Relaxed structures from a DFT study of SiN adsorbed on Si-terminated Mo3Si(110)

They can include metastable forms and reference structures, such as a clean host or a free molecule. Learned potentials proposed many of the starting structures, and made any amorphous part.

A slab (Mo48NSi25), relaxed in rev-vdW-DF2 with the first 32 atoms held:
74
Lattice="11.9807 0 0 -3.9936 11.2955 0 0 0 22.5" pbc="T T F"
Si 5.99 0 6
Si 9.984 1.412 6
Si 1.997 2.824 6
Si 5.99 4.236 6
Si -1.997 5.648 6
Si 1.997 7.06 6
Si 5.99 8.472 6
Si -1.997 9.884 6
Mo 0.499 0.706 6.865
Mo 3.494 0.706 6.865
Mo -0.499 3.53 6.865
Mo 8.486 3.53 6.865
Mo 4.493 6.354 6.865
Mo 7.488 6.354 6.865
Mo 0.499 9.178 6.865
Mo 3.494 9.178 6.865
Mo 7.987 0.706 7.729
Mo 5.99 2.118 7.729
Mo 3.994 3.53 7.729
Mo 1.997 4.942 7.729
Mo 0 6.354 7.729
Mo -1.997 7.766 7.729
Mo 7.987 9.178 7.729
Mo 5.99 10.589 7.729
Mo 1.498 2.118 8.594
Mo 10.483 2.118 8.594
Mo 6.489 4.942 8.594
Mo 9.485 4.942 8.594
Mo 2.496 7.766 8.594
Mo 5.491 7.766 8.594
Mo -1.498 10.589 8.594
Mo 1.498 10.589 8.594
Si 3.978 1.398 9.434
Si 4 5.642 9.444
Si 7.98 7.047 9.438
Si -0.003 8.492 9.434
Si 3.992 9.885 9.443
Si -3.989 11.287 9.417
Si 8.022 2.835 9.458
Si -0.031 4.223 9.453
Mo 9.43 0.641 10.345
Mo 6.538 0.801 10.321
Mo 5.429 3.437 10.316
Mo 1.451 6.308 10.267
Mo -1.447 6.433 10.35
Mo -2.559 9.091 10.313
Mo 6.547 9.247 10.317
Mo 2.524 3.603 10.359
Mo -0.01 2.059 11.086
Mo 7.974 4.934 11.14
Mo 1.985 0.685 11.16
Mo 5.98 6.35 11.155
Mo 3.988 7.769 11.162
Mo 1.999 9.189 11.155
Mo 0.002 10.602 11.159
Mo 9.998 3.559 11.273
Mo 0.503 4.871 12.036
Mo 4.425 2.065 12.108
Mo 7.511 2.174 12.122
Mo 3.519 5.005 12.089
Mo 8.413 7.709 12.132
Mo -0.448 7.862 12.086
Mo 4.427 10.504 12.099
Mo 7.521 10.623 12.083
Si 6.023 0.074 12.692
Si 5.945 4.176 12.688
Si 1.935 6.999 12.677
Si 6.017 8.522 12.698
Si -2.053 9.816 12.681
Si 9.919 1.292 12.778
Si 1.969 2.83 12.777
Si -1.998 5.861 12.805
N -1.217 4.356 13.211
Si -0.45 2.848 13.763

A slab (Mo48NSi25), relaxed in rev-vdW-DF2 with the first 32 atoms held:
74
Lattice="11.9807 0 0 -3.9936 11.2955 0 0 0 22.5" pbc="T T F"
Si 5.99 0 6
Si 9.984 1.412 6
Si 1.997 2.824 6
Si 5.99 4.236 6
Si -1.997 5.648 6
Si 1.997 7.06 6
Si 5.99 8.472 6
Si -1.997 9.884 6
Mo 0.499 0.706 6.865
Mo 3.494 0.706 6.865
Mo -0.499 3.53 6.865
Mo 8.486 3.53 6.865
Mo 4.493 6.354 6.865
Mo 7.488 6.354 6.865
Mo 0.499 9.178 6.865
Mo 3.494 9.178 6.865
Mo 7.987 0.706 7.729
Mo 5.99 2.118 7.729
Mo 3.994 3.53 7.729
Mo 1.997 4.942 7.729
Mo 0 6.354 7.729
Mo -1.997 7.766 7.729
Mo 7.987 9.178 7.729
Mo 5.99 10.589 7.729
Mo 1.498 2.118 8.594
Mo 10.483 2.118 8.594
Mo 6.489 4.942 8.594
Mo 9.485 4.942 8.594
Mo 2.496 7.766 8.594
Mo 5.491 7.766 8.594
Mo -1.498 10.589 8.594
Mo 1.498 10.589 8.594
Si 0 0.007 9.427
Si 3.985 1.401 9.43
Si -0.013 4.225 9.445
Si 4.001 5.655 9.435
Si 7.984 7.05 9.435
Si 0.011 8.486 9.432
Si 3.988 9.883 9.445
Si 8.011 2.837 9.452
Mo 6.544 0.792 10.312
Mo 5.434 3.434 10.314
Mo 2.54 3.621 10.322
Mo 1.438 6.269 10.313
Mo -1.433 6.431 10.335
Mo -2.55 9.098 10.305
Mo 6.549 9.247 10.304
Mo 9.422 0.655 10.352
Mo 0.028 2.096 11.119
Mo 7.962 4.947 11.118
Mo 2.01 0.689 11.151
Mo 10.008 3.55 11.214
Mo 5.976 6.359 11.154
Mo 3.972 7.759 11.164
Mo 1.998 9.179 11.162
Mo 0.019 10.605 11.161
Mo 4.452 2.054 12.102
Mo 0.436 4.786 12.134
Mo 3.507 5.001 12.117
Mo 8.402 7.737 12.115
Mo -0.442 7.862 12.083
Mo 4.431 10.506 12.079
Mo 7.556 10.614 12.074
Mo 7.555 2.224 12.152
Si 6.054 0.083 12.698
Si 2.042 2.849 12.691
Si 5.922 4.191 12.674
Si 1.921 6.971 12.698
Si 6.007 8.533 12.69
Si -2.032 9.824 12.68
Si 10.023 1.207 12.779
Si -2.018 5.938 12.768
N -1.39 4.356 13.232
Si 9.33 3.22 13.791

A slab (Mo48NSi25), relaxed in rev-vdW-DF2 with the first 32 atoms held:
74
Lattice="11.9807 0 0 -3.9936 11.2955 0 0 0 22.5" pbc="T T F"
Si 5.99 0 6
Si 9.984 1.412 6
Si 1.997 2.824 6
Si 5.99 4.236 6
Si -1.997 5.648 6
Si 1.997 7.06 6
Si 5.99 8.472 6
Si -1.997 9.884 6
Mo 0.499 0.706 6.865
Mo 3.494 0.706 6.865
Mo -0.499 3.53 6.865
Mo 8.486 3.53 6.865
Mo 4.493 6.354 6.865
Mo 7.488 6.354 6.865
Mo 0.499 9.178 6.865
Mo 3.494 9.178 6.865
Mo 7.987 0.706 7.729
Mo 5.99 2.118 7.729
Mo 3.994 3.53 7.729
Mo 1.997 4.942 7.729
Mo 0 6.354 7.729
Mo -1.997 7.766 7.729
Mo 7.987 9.178 7.729
Mo 5.99 10.589 7.729
Mo 1.498 2.118 8.594
Mo 10.483 2.118 8.594
Mo 6.489 4.942 8.594
Mo 9.485 4.942 8.594
Mo 2.496 7.766 8.594
Mo 5.491 7.766 8.594
Mo -1.498 10.589 8.594
Mo 1.498 10.589 8.594
Si 0.013 0.01 9.445
Si 7.996 2.835 9.43
Si 0 4.229 9.427
Si 3.999 5.648 9.445
Si 7.976 7.045 9.432
Si 0.003 8.482 9.436
Si 3.987 9.876 9.435
Si 3.97 1.399 9.452
Mo 9.441 0.615 10.322
Mo 6.548 0.802 10.314
Mo 5.437 3.443 10.312
Mo 1.439 6.285 10.304
Mo -1.442 6.433 10.305
Mo -2.56 9.099 10.335
Mo 6.55 9.261 10.313
Mo 2.559 3.58 10.352
Mo -0.028 2.138 11.119
Mo 0.027 10.585 11.118
Mo 1.973 0.685 11.214
Mo 9.972 3.547 11.152
Mo 7.969 4.926 11.161
Mo 5.99 6.352 11.162
Mo 4.016 7.772 11.165
Mo 2.012 9.172 11.154
Mo 7.53 2.182 12.102
Mo 0.433 4.918 12.074
Mo 3.557 5.024 12.08
Mo 8.431 7.667 12.083
Mo -0.414 7.795 12.115
Mo 4.482 10.53 12.116
Mo 7.552 10.743 12.134
Mo 4.428 2.012 12.152
Si 6.062 0.045 12.674
Si 9.94 1.385 12.691
Si 5.928 4.153 12.698
Si -1.96 5.707 12.681
Si 1.981 6.998 12.69
Si 6.068 8.559 12.698
Si 1.958 3.029 12.779
Si -1.979 9.591 12.768
N -2.601 11.176 13.232
Si 2.656 1.014 13.787

A slab (Mo48NSi25), relaxed in rev-vdW-DF2 with the first 32 atoms held:
74
Lattice="11.9807 0 0 -3.9936 11.2955 0 0 0 22.5" pbc="T T F"
Si 5.99 0 6
Si 9.984 1.412 6
Si 1.997 2.824 6
Si 5.99 4.236 6
Si -1.997 5.648 6
Si 1.997 7.06 6
Si 5.99 8.472 6
Si -1.997 9.884 6
Mo 0.499 0.706 6.865
Mo 3.494 0.706 6.865
Mo -0.499 3.53 6.865
Mo 8.486 3.53 6.865
Mo 4.493 6.354 6.865
Mo 7.488 6.354 6.865
Mo 0.499 9.178 6.865
Mo 3.494 9.178 6.865
Mo 7.987 0.706 7.729
Mo 5.99 2.118 7.729
Mo 3.994 3.53 7.729
Mo 1.997 4.942 7.729
Mo 0 6.354 7.729
Mo -1.997 7.766 7.729
Mo 7.987 9.178 7.729
Mo 5.99 10.589 7.729
Mo 1.498 2.118 8.594
Mo 10.483 2.118 8.594
Mo 6.489 4.942 8.594
Mo 9.485 4.942 8.594
Mo 2.496 7.766 8.594
Mo 5.491 7.766 8.594
Mo -1.498 10.589 8.594
Mo 1.498 10.589 8.594
Si 0.011 0.009 9.445
Si 3.994 1.406 9.443
Si 7.998 2.818 9.433
Si -0.02 4.219 9.445
Si 4 5.66 9.441
Si 7.973 7.067 9.428
Si 0.011 8.483 9.44
Si 3.985 9.875 9.444
Mo 9.425 0.624 10.327
Mo 6.554 0.796 10.323
Mo 2.547 3.614 10.306
Mo 1.433 6.276 10.308
Mo -2.538 9.096 10.312
Mo 6.562 9.243 10.325
Mo 5.443 3.455 10.357
Mo -1.451 6.437 10.36
Mo 7.971 4.964 11.015
Mo 9.994 3.5 11.143
Mo 5.98 6.354 11.15
Mo 2.009 0.702 11.162
Mo 0.008 2.122 11.166
Mo 3.988 7.766 11.164
Mo 1.999 9.189 11.166
Mo 0.011 10.596 11.164
Mo 4.426 2.032 12.097
Mo 0.461 4.899 12.107
Mo 3.498 4.995 12.1
Mo -0.427 7.861 12.1
Mo 4.442 10.522 12.114
Mo 7.555 10.638 12.098
Mo 7.649 2.292 12.152
Mo 8.417 7.654 12.158
Si 6.076 0.12 12.709
Si 9.985 1.279 12.704
Si 2.032 2.89 12.689
Si 1.947 6.998 12.69
Si 6.03 8.544 12.697
Si -2.049 9.795 12.697
Si 5.794 4.168 12.819
Si -1.911 5.642 12.754
N 8.735 4.218 12.86
Si 7.604 5.587 13.528

A slab (Mo48NSi25), relaxed in rev-vdW-DF2 with the first 32 atoms held:
74
Lattice="11.9807 0 0 -3.9936 11.2955 0 0 0 22.5" pbc="T T F"
Si 5.99 0 6
Si 9.984 1.412 6
Si 1.997 2.824 6
Si 5.99 4.236 6
Si -1.997 5.648 6
Si 1.997 7.06 6
Si 5.99 8.472 6
Si -1.997 9.884 6
Mo 0.499 0.706 6.865
Mo 3.494 0.706 6.865
Mo -0.499 3.53 6.865
Mo 8.486 3.53 6.865
Mo 4.493 6.354 6.865
Mo 7.488 6.354 6.865
Mo 0.499 9.178 6.865
Mo 3.494 9.178 6.865
Mo 7.987 0.706 7.729
Mo 5.99 2.118 7.729
Mo 3.994 3.53 7.729
Mo 1.997 4.942 7.729
Mo 0 6.354 7.729
Mo -1.997 7.766 7.729
Mo 7.987 9.178 7.729
Mo 5.99 10.589 7.729
Mo 1.498 2.118 8.594
Mo 10.483 2.118 8.594
Mo 6.489 4.942 8.594
Mo 9.485 4.942 8.594
Mo 2.496 7.766 8.594
Mo 5.491 7.766 8.594
Mo -1.498 10.589 8.594
Mo 1.498 10.589 8.594
Si 0 -0.001 9.446
Si 3.986 1.393 9.444
Si 7.996 2.836 9.439
Si -0.003 4.229 9.425
Si 3.998 5.657 9.426
Si 7.975 7.051 9.433
Si 0.012 8.491 9.445
Si 3.988 9.872 9.437
Mo 9.432 0.624 10.326
Mo 6.56 0.767 10.316
Mo 5.425 3.442 10.316
Mo 2.552 3.616 10.317
Mo 1.436 6.274 10.322
Mo -1.436 6.443 10.319
Mo -2.559 9.104 10.313
Mo 6.536 9.251 10.344
Mo 5.974 6.327 11.144
Mo 3.981 7.765 11.136
Mo 1.986 0.704 11.166
Mo 0 2.136 11.157
Mo 9.998 3.572 11.156
Mo 7.985 4.948 11.155
Mo 2.001 9.189 11.181
Mo 0 10.596 11.172
Mo 4.452 2.054 12.109
Mo 7.517 2.219 12.069
Mo 0.457 4.888 12.109
Mo 3.533 5.009 12.107
Mo 8.439 7.685 12.075
Mo -0.461 7.841 12.116
Mo 7.523 10.7 12.146
Mo 4.528 10.53 12.173
Si 6.066 0.071 12.703
Si 9.923 1.503 12.708
Si 2.043 2.89 12.687
Si 5.929 4.177 12.69
Si -1.946 5.735 12.694
Si 1.953 7.007 12.692
Si 6.007 8.38 12.712
Si -2.062 9.821 12.697
N 9.898 0.024 13.642
Si 6.621 9.975 14.532
